Relaxed crystal structures

KPdTe (P4/nmm), relaxed in r2SCAN+rVV10:
{"group": "P4/nmm", "origin": 2, "cell": {"a": 4.707, "c": 7.48}, "sites": [["Pd", "2a", 0.75, 0.25, 0], ["Te", "2c", 0.25, 0.25, 0.1851], ["K", "2c", 0.25, 0.25, 0.6691]]}

Pd2SbTe6 (R-3), relaxed in r2SCAN+rVV10:
{"group": "R-3", "cell": {"a": 7.176, "c": 15.974}, "sites": [["Sb", "3a", 0, 0, 0], ["Pd", "6c", 0, 0, 0.3354], ["Te", "18f", 0.3647, 0.0052, 0.0934]]}

Pd2Te7 (R-3), relaxed in r2SCAN+rVV10:
{"group": "R-3", "cell": {"a": 7.276, "c": 15.559}, "sites": [["Te", "3a", 0, 0, 0], ["Pd", "6c", 0, 0, 0.3348], ["Te", "18f", 0.3694, 0.0026, 0.0955]]}

AgPd2Te6 (R-3), relaxed in r2SCAN+rVV10:
{"group": "R-3", "cell": {"a": 7.114, "c": 15.427}, "sites": [["Ag", "3a", 0, 0, 0], ["Pd", "6c", 0, 0, 0.3331], ["Te", "18f", 0.3494, -0.0005, 0.0916]]}

CdPd2Te6 (R-3), relaxed in r2SCAN+rVV10:
{"group": "R-3", "cell": {"a": 7.197, "c": 15.627}, "sites": [["Cd", "3a", 0, 0, 0], ["Pd", "6c", 0, 0, 0.3338], ["Te", "18f", 0.3613, 0.0012, 0.0913]]}

MgPd2Te6 (R-3), relaxed in r2SCAN+rVV10:
{"group": "R-3", "cell": {"a": 7.153, "c": 15.775}, "sites": [["Mg", "3a", 0, 0, 0], ["Pd", "6c", 0, 0, 0.3339], ["Te", "18f", 0.3572, 0.0016, 0.0897]]}

HgPd2Te6 (R-3), relaxed in r2SCAN+rVV10:
{"group": "R-3", "cell": {"a": 7.208, "c": 15.489}, "sites": [["Hg", "3a", 0, 0, 0], ["Pd", "6c", 0, 0, 0.3339], ["Te", "18f", 0.3625, 0.0011, 0.0929]]}

HgCdPd4Te12 (P-1), relaxed in r2SCAN+rVV10:
{"group": "P-1", "cell": {"a": 7.196, "b": 12.473, "c": 6.651, "alpha": 128.68, "beta": 90.11, "gamma": 90.03}, "sites": [["Cd", "1a", 0, 0, 0], ["Hg", "1e", 0.5, 0.5, 0], ["Pd", "2i", 0.001, 0.3334, 0.0011], ["Pd", "2i", 0.4995, 0.8346, 0.0026], ["Te", "2i", 0.3618, 0.0922, 0.2737], ["Te", "2i", 0.8229, 0.271, 0.2762], ["Te", "2i", 0.822, 0.9142, 0.28], ["Te", "2i", 0.8639, 0.5928, 0.2785], ["Te", "2i", 0.3168, 0.7737, 0.2759], ["Te", "2i", 0.3224, 0.4086, 0.2737]]}

CdPd2Te6 (C2/m), relaxed in r2SCAN+rVV10:
{"group": "C2/m", "cell": {"a": 21.844, "b": 4.099, "c": 5.216, "beta": 89.16}, "sites": [["Cd", "2a", 0, 0, 0], ["Pd", "4i", 0.6698, 0, 0.9929], ["Te", "4i", 0.43, 0, 0.2985], ["Te", "4i", 0.1177, 0, 0.2686], ["Te", "4i", 0.7735, 0, 0.2612]]}

CdPd2Te6 (Pbca), relaxed in r2SCAN+rVV10:
{"group": "Pbca", "cell": {"a": 20.675, "b": 6.766, "c": 6.818}, "sites": [["Cd", "4a", 0, 0, 0], ["Pd", "8c", 0.329, 0.0026, 0.0004], ["Te", "8c", 0.1354, 0.3711, 0.3714], ["Te", "8c", 0.4529, 0.3991, 0.3937], ["Te", "8c", 0.7928, 0.3771, 0.3791]]}
